Relaxed surfaces of CoAl3Mg2O8 (R-3m)

Miller indices refer to the conventional cell with roughly a = 5.7 Å, c = 14.0 Å. A slab's termination, or an adsorbate's site, needn't be the most stable one. Unless it was free, the lattice is the bulk crystal's, which may come from another functional.

A (01-12) slab (18 Al, 6 Co, 12 Mg and 48 O atoms), relaxed in r2SCAN+rVV10 with the first 30 atoms held:
84
Lattice="8.0637 0 0 0.0352 8.0636 0 0 0 26.4153" pbc="T T F"
Mg 5.1 1.063 11.192
Mg 1.086 5.095 11.192
O 0.16 0.159 12.094
O 1.957 1.948 12.073
O 4.209 4.191 12.094
O 6.006 5.98 12.073
Al 2.06 0.044 12.184
Al 0.053 2.06 12.184
Al 6.109 4.076 12.184
Al 4.102 6.092 12.184
O 6.213 2.171 12.295
O 8.01 3.961 12.274
O 2.198 6.203 12.295
O 3.995 7.992 12.274
Mg 3.069 3.056 13.176
Mg 7.119 7.088 13.176
O 8.01 2.158 14.084
O 6.207 3.968 14.084
O 3.995 6.19 14.084
O 2.193 8 14.084
Co 4.085 0.053 14.2
Al 6.109 2.068 14.2
Co 0.07 4.084 14.2
Al 2.095 6.1 14.2
O 6.011 0.169 14.315
O 4.209 1.979 14.315
O 1.997 4.2 14.315
O 0.195 6.011 14.315
Mg 1.086 1.081 15.224
Mg 5.135 5.113 15.224
O 4.26 0.227 8.044
O 6.017 1.976 7.995
O 0.115 4.129 8.006
O 1.873 5.879 8.034
Mg 0.03 2.05 8.229
O 2.121 2.228 8.218
O 4.015 3.888 8.207
Mg 6.1 4.053 8.229
O 6.286 6.143 8.218
O 7.955 8.03 8.207
Al 6.036 0.052 8.291
Al 4.093 2.004 8.291
Al 2.045 4.107 8.298
Al 0.102 6.058 8.298
Mg 3.079 7.08 8.956
O 3.941 2.15 10.108
O 2.169 3.939 10.114
O 7.998 6.183 10.114
O 6.217 7.963 10.108
Co 0.052 0.033 10.184
O 0.187 1.93 10.24
Al 2.066 2.035 10.2
Co 4.083 4.084 10.184
O 5.98 4.21 10.24
Al 6.093 6.089 10.2
O 1.981 0.13 10.26
O 4.188 6.012 10.26
O 4.258 0.225 16.067
O 6.041 2.001 16.123
O 0.163 4.177 16.134
Al 6.119 0.107 16.249
Al 4.148 2.087 16.249
Al 2.044 4.05 16.215
O 1.985 5.991 16.221
Al 0.045 6.058 16.215
O 2.211 2.173 16.261
O 3.954 3.983 16.296
O 6.232 6.233 16.262
O 8.05 7.968 16.296
Mg 3.255 7.255 17.164
Mg 7.095 3.049 17.444
Co 0.04 0.038 18.137
Al 2.075 1.954 18.096
O 3.918 2.167 18.109
Co 4.088 4.071 18.137
Al 6.013 6.098 18.096
O 6.234 7.94 18.109
O 2.15 3.944 18.153
O 8.003 6.164 18.153
O 1.933 0.028 18.345
O 0.292 1.872 18.326
O 5.923 4.315 18.326
O 4.086 5.965 18.345
Mg 1.823 5.829 18.596

A (10-14) slab (24 Al, 8 Co, 16 Mg and 64 O atoms), relaxed in r2SCAN+rVV10:
112
Lattice="8.0637 0 0 0 11.3789 0 0 0 25.7484" pbc="T T F"
O 6.487 0.966 7.241
O 5.539 7.638 7.197
Co 0 0.188 7.434
O 2.24 8.432 7.379
O 1.899 11.37 7.396
Al 4.014 8.325 7.571
Mg 7.046 2.673 8.382
Mg 5.013 5.811 8.408
Mg 6.933 8.397 8.377
Mg 5.162 0.14 8.456
O 0.255 4.224 8.515
O 3.747 4.257 8.471
Al 2.036 9.935 8.518
O 3.885 1.529 8.602
O 0.145 7.023 8.641
O 4.029 9.826 8.575
O 0.073 10.093 8.558
Al 2.182 1.189 8.765
O 0.316 1.311 8.792
Al 1.87 7.282 8.813
Al 2.012 4.231 8.859
O 3.714 7.133 8.902
O 2.159 2.752 9.836
O 1.834 5.702 9.848
Al 7.993 5.657 9.826
Co 4.059 2.853 9.894
O 5.989 2.84 10.036
O 6.134 5.684 10.01
O 2.098 8.654 9.969
O 1.925 11.238 9.968
Co 4.031 8.572 10.133
Al 0.037 11.312 10.116
O 6.203 11.366 10.146
O 5.949 8.538 10.165
Al 6.053 4.266 11.307
O 7.945 4.419 11.314
Al 6.067 1.42 11.38
O 4.177 1.586 11.366
Mg 0.994 2.84 11.422
O 4.162 4.147 11.36
Mg 3.05 5.731 11.365
O 7.944 6.947 11.367
Al 6.077 7.123 11.398
Mg 3.059 0 11.497
O 7.975 1.25 11.465
O 4.162 7.301 11.531
O 4.204 9.839 11.53
Al 6.073 9.961 11.457
O 7.947 10.072 11.485
Mg 1.005 8.516 11.554
O 5.96 2.864 12.603
O 6.157 5.675 12.596
O 6.159 0.022 12.716
Al 4.038 2.871 12.749
O 5.984 8.53 12.733
Co 0.026 5.68 12.769
Al 4.081 8.561 12.946
Co 0.03 11.37 12.927
O 2.135 2.84 12.963
O 1.96 5.711 12.979
O 2.159 8.554 13.092
O 1.962 11.365 13.1
Mg 7.114 2.827 14.142
O 3.957 1.612 14.165
O 3.915 4.15 14.166
Al 2.046 4.271 14.239
O 0.172 4.383 14.211
Mg 5.06 5.689 14.199
O 0.144 6.939 14.231
Mg 5.069 0.041 14.33
O 0.175 1.258 14.328
Al 2.042 1.434 14.297
Al 2.052 7.11 14.316
O 3.942 7.275 14.329
Mg 7.125 8.529 14.273
O 3.957 9.836 14.336
Al 2.066 9.956 14.389
O 0.174 10.109 14.381
O 2.17 2.848 15.53
O 1.916 5.676 15.55
Co 4.088 2.883 15.562
Al 0.018 5.622 15.58
O 6.021 2.965 15.727
O 6.195 5.549 15.727
O 2.13 8.529 15.66
O 1.986 11.373 15.685
O 6.285 0.013 15.848
Co 4.06 8.543 15.802
O 5.96 8.441 15.86
Al 0.126 11.346 15.869
O 4.406 1.444 16.793
Al 6.107 9.92 16.836
Al 6.249 1.593 16.883
Al 5.938 6.878 16.931
O 7.803 7 16.904
O 7.974 1.334 17.055
O 4.091 4.137 17.12
O 8.047 4.404 17.138
O 4.234 7.218 17.094
Al 6.083 4.245 17.178
Mg 2.957 5.829 17.239
O 4.372 9.947 17.224
O 7.864 9.914 17.18
Mg 3.106 0.122 17.287
Mg 1.187 2.708 17.319
Mg 1.073 8.362 17.313
Al 4.105 2.635 18.124
O 5.879 2.742 18.316
O 6.22 5.681 18.3
Co 0.055 5.878 18.261
O 2.58 1.949 18.498
O 1.632 6.655 18.454

A (01-12) slab (30 Al, 10 Co, 20 Mg and 80 O atoms), relaxed in r2SCAN+rVV10 with the first 56 atoms held:
140
Lattice="8.0637 0 0 0.0352 8.0636 0 0 0 34.4789" pbc="T T F"
O 8.01 2.158 14.084
O 6.207 3.968 14.084
O 3.995 6.19 14.084
O 2.193 8 14.084
Co 4.085 0.053 14.2
Al 6.109 2.068 14.2
Co 0.07 4.084 14.2
Al 2.095 6.1 14.2
O 6.011 0.169 14.315
O 4.209 1.979 14.315
O 1.997 4.2 14.315
O 0.195 6.011 14.315
Mg 1.086 1.081 15.224
Mg 5.135 5.113 15.224
O 4.209 0.176 16.125
O 6.006 1.966 16.104
O 0.195 4.208 16.125
O 1.992 5.997 16.104
Al 6.109 0.061 16.216
Al 4.102 2.077 16.216
Al 2.095 4.093 16.216
Al 0.088 6.109 16.216
O 2.198 2.189 16.327
O 3.995 3.978 16.306
O 6.248 6.221 16.327
O 8.045 8.01 16.306
Mg 7.119 3.073 17.207
Mg 3.104 7.105 17.207
O 3.995 2.176 18.116
O 2.193 3.986 18.116
O 8.045 6.207 18.116
O 6.243 8.018 18.116
Co 0.07 0.07 18.231
Al 2.095 2.086 18.231
Co 4.12 4.102 18.231
Al 6.145 6.118 18.231
O 1.997 0.186 18.347
O 0.195 1.996 18.347
O 6.046 4.218 18.347
O 4.244 6.028 18.347
Mg 5.135 1.098 19.255
Mg 1.121 5.13 19.255
O 1.992 1.983 20.136
O 6.041 6.015 20.136
Al 2.095 0.079 20.247
O 0.195 0.194 20.157
Al 0.088 2.095 20.247
Al 6.145 4.111 20.247
O 4.244 4.226 20.157
Al 4.137 6.127 20.247
O 8.045 3.996 20.338
O 4.031 8.027 20.338
O 6.248 2.206 20.358
O 2.233 6.238 20.358
Mg 3.104 3.091 21.239
Mg 7.154 7.123 21.239
O 4.263 0.23 8.046
O 6.02 1.979 8
O 0.116 4.129 8.01
O 1.874 5.88 8.037
Mg 0.034 2.051 8.228
O 2.124 2.229 8.227
O 4.015 3.889 8.21
Mg 6.1 4.056 8.228
O 6.288 6.145 8.227
O 7.956 8.03 8.21
Al 6.038 0.055 8.297
Al 4.096 2.006 8.297
Al 2.044 4.109 8.306
Al 0.103 6.058 8.306
Mg 3.08 7.081 8.953
O 3.947 2.153 10.116
O 2.167 3.943 10.124
O 8.001 6.182 10.124
O 6.22 7.969 10.116
Co 0.057 0.032 10.185
O 0.189 1.932 10.238
Al 2.072 2.035 10.208
Co 4.082 4.089 10.185
O 5.982 4.213 10.238
Al 6.094 6.095 10.208
O 1.987 0.13 10.259
O 4.188 6.018 10.259
Mg 5.111 1.075 11.211
Mg 1.077 5.087 11.222
O 0.169 0.159 12.088
O 1.954 1.939 12.083
O 4.209 4.2 12.088
O 5.996 5.977 12.083
Al 2.069 0.034 12.179
Al 0.045 2.066 12.158
Al 6.115 4.068 12.158
Al 4.093 6.1 12.179
O 6.217 2.176 12.295
O 8.004 3.955 12.279
O 2.198 6.203 12.302
O 3.999 7.996 12.28
Mg 3.07 3.057 13.178
Mg 7.12 7.088 13.178
O 8.048 2.2 22.136
O 6.249 4.007 22.136
Co 4.14 0.107 22.244
O 4.023 6.232 22.16
O 2.235 8.028 22.16
Al 6.157 2.116 22.279
Co 0.1 4.114 22.27
Al 2.133 6.138 22.281
O 6.067 0.226 22.375
O 4.266 2.035 22.375
O 2.031 4.251 22.402
O 0.245 6.044 22.402
Mg 1.075 1.091 23.267
Mg 5.145 5.102 23.267
O 4.291 0.258 24.114
O 6.074 2.034 24.193
O 0.184 4.197 24.201
Al 6.145 0.13 24.311
Al 4.171 2.112 24.311
O 2.224 2.185 24.312
Al 2.065 4.07 24.288
O 2.011 6.016 24.315
Al 0.065 6.079 24.287
O 6.244 6.246 24.312
O 3.974 4.001 24.365
O 8.067 7.988 24.364
Mg 3.292 7.291 25.227
Mg 7.119 3.074 25.521
Co 0.058 0.057 26.204
Al 2.092 1.969 26.153
O 3.935 2.183 26.168
O 2.169 3.958 26.217
Co 4.107 4.09 26.204
Al 6.028 6.115 26.153
O 8.018 6.184 26.217
O 6.25 7.957 26.168
O 1.954 0.049 26.405
O 0.311 1.889 26.394
O 5.941 4.335 26.394
O 4.107 5.985 26.406
Mg 1.849 5.855 26.634
